Relaxed structures: Er3Si5 on Ga2AsSb(001)

The contact is strained to fit the semiconductor's face, in one or more orientations, and the learned potential PET-MAD chose the terminations. DFT then relaxed each cell, with the semiconductor's middle held.

A periodic cell with two interfaces (As24Er36Ga48Sb24Si52), relaxed in r2SCAN:
184
Lattice="8.3514 0 0 0 12.5271 0 3.9786 -3.6069 39.8981" pbc="T T T"
Ga 2.088 2.088 0
Ga 6.264 2.088 0
Ga 2.088 6.264 0
Ga 6.264 6.264 0
Ga 2.088 10.439 0
Ga 6.264 10.439 0
Sb 4.176 2.088 1.579
Sb 8.351 2.088 1.579
Sb 4.176 6.264 1.579
Sb 8.351 6.264 1.579
Sb 4.176 10.439 1.579
Sb 8.351 10.439 1.579
Ga 4.176 0 3.158
Ga 8.351 0 3.158
Ga 4.176 4.176 3.158
Ga 8.351 4.176 3.158
Ga 4.176 8.351 3.158
Ga 8.351 8.351 3.158
As 2.088 0 4.531
As 6.264 0 4.531
As 2.088 4.176 4.531
As 6.264 4.176 4.531
As 2.088 8.351 4.531
As 6.264 8.351 4.531
Ga 6.25 2.095 5.916
Ga 2.09 6.258 5.926
Ga 6.278 6.261 5.925
Ga 2.06 10.444 5.922
Ga 6.247 10.441 5.903
Ga 2.122 2.102 5.955
Sb 8.343 2.211 7.501
Sb 8.366 6.081 7.538
Sb 4.193 6.175 7.519
Sb 8.306 10.41 7.517
Sb 4.156 10.527 7.492
Sb 4.223 2.35 7.572
Ga 8.107 0.124 8.976
Ga 4.261 0.212 8.999
Ga 8.237 8.172 9.026
Ga 4.088 8.297 8.963
Ga 8.544 4.11 9.38
Ga 4.528 4.343 9.466
As 1.947 0.182 10.484
As 6.183 -0.009 10.604
As 2.351 3.851 10.645
As 2 8.197 10.57
As 6.087 8.289 10.626
As 6.638 4.732 10.928
Er 3.943 10.432 10.903
Er 8.259 10.374 10.908
Si 1.889 -0.991 12.6
Er 4.026 1.19 12.629
Si 1.883 5.239 12.555
Er 7.991 7.216 12.603
Er 8.021 1.171 12.677
Si 5.959 3.212 12.65
Er 4.123 7.29 12.662
Si 6.078 9.763 12.66
Si 1.89 9.102 12.9
Si 1.875 2.918 13.172
Si 6.053 0.013 14.43
Si 6.061 6.21 14.446
Si 1.882 0.421 14.53
Er 3.928 4.299 14.516
Er 8.197 4.307 14.486
Si 1.902 6.806 14.477
Er 8.201 10.546 14.505
Er 3.919 10.553 14.497
Si 6.057 8.563 14.727
Si 6.101 2.404 14.945
Si 1.883 2.825 15.787
Si 1.885 9.081 15.838
Si 1.879 5.191 16.316
Si 6.064 -1.382 16.441
Si 1.89 -1.081 16.414
Er 4.005 1.002 16.488
Er 8.127 0.995 16.496
Si 6.061 4.87 16.463
Er 4.034 7.273 16.468
Er 8.09 7.271 16.453
Si 6.061 2.391 18.001
Si 6.069 8.633 18.032
Si 1.885 2.273 18.205
Si 1.888 8.55 18.171
Si 6.065 0.05 18.385
Er 3.939 4.267 18.446
Er 8.187 4.272 18.444
Si 1.89 6.281 18.351
Si 6.068 6.303 18.409
Er 3.979 10.537 18.428
Er 8.155 10.543 18.436
Si 1.893 -0.009 18.511
Er 3.997 1.169 20.203
Er 8.141 1.171 20.202
Er 3.937 7.426 20.219
Er 8.193 7.429 20.214
Si 6.068 3.179 20.29
Si 6.065 9.447 20.271
Si 10.243 9.569 20.283
Si 10.244 3.109 20.382
Si 10.238 5.382 20.477
Si 6.069 -0.763 20.651
Si 6.065 5.503 20.659
Si 10.242 -0.64 20.889
Si 6.069 1.743 22.236
Er 4.001 4.108 22.212
Er 8.133 4.107 22.212
Si 6.067 8.043 22.207
Si 10.242 8.286 22.229
Er 3.996 10.4 22.201
Er 8.138 10.398 22.202
Si 10.245 1.819 22.345
Si 10.247 5.993 22.772
Si 6.067 -0.719 23.697
Si 6.069 5.52 23.719
Si 10.243 -0.787 23.812
Si 6.067 3.224 24.12
Si 6.068 9.464 24.118
Er 3.969 7.411 24.219
Er 8.167 7.411 24.219
Si 10.244 9.441 24.234
Er 3.962 1.211 24.285
Er 8.174 1.212 24.284
Si 10.243 3.472 24.258
Si 10.244 5.816 25.437
Er 3.995 -1.987 25.807
Er 8.141 -1.987 25.807
Si 6.068 -0.118 26.038
Si 6.068 6.328 25.984
Si 10.243 -0.054 26.107
Er 4.092 4.267 26.173
Er 8.043 4.267 26.172
Si 6.069 2.205 26.285
Ga 10.244 2.334 26.429
Si 10.241 8.529 26.437
Ga 6.065 8.616 26.486
Er 4.042 0.839 27.802
Er 8.094 0.84 27.801
Ga 10.243 6.472 27.857
Ga 10.243 -1.805 28.064
Ga 6.07 5.618 28.362
Ga 6.069 3.096 28.688
Sb 4.269 -1.649 29.425
Sb 7.866 -1.649 29.424
Sb 3.966 6.725 29.548
Sb 8.171 6.725 29.551
Sb 3.604 2.834 29.826
Sb 8.534 2.832 29.827
Ga 3.954 0.497 31.131
Ga 8.181 0.497 31.131
Ga 4.006 8.87 31.139
Ga 8.128 8.871 31.139
Ga 3.937 4.87 31.402
Ga 8.198 4.868 31.403
As 6.067 0.539 32.52
As 10.242 8.915 32.52
As 10.243 0.499 32.571
As 6.067 8.909 32.576
As 6.067 4.755 32.677
As 10.243 4.771 32.773
Ga 10.242 -1.552 33.972
Ga 6.067 -1.509 33.958
Ga 6.067 2.608 33.969
Ga 10.242 2.59 33.992
Ga 6.067 6.848 34
Ga 10.242 6.896 34.014
Sb 3.979 -1.519 35.572
Sb 8.154 -1.519 35.572
Sb 3.979 2.657 35.572
Sb 8.154 2.657 35.572
Sb 3.979 6.832 35.572
Sb 8.154 6.832 35.572
Ga 3.979 0.569 37.15
Ga 8.154 0.569 37.15
Ga 3.979 4.745 37.15
Ga 8.154 4.745 37.15
Ga 3.979 8.92 37.15
Ga 8.154 8.92 37.15
As 6.067 0.569 38.524
As 10.242 0.569 38.524
As 6.067 4.745 38.524
As 10.242 4.745 38.524
As 6.067 8.92 38.524
As 10.242 8.92 38.524
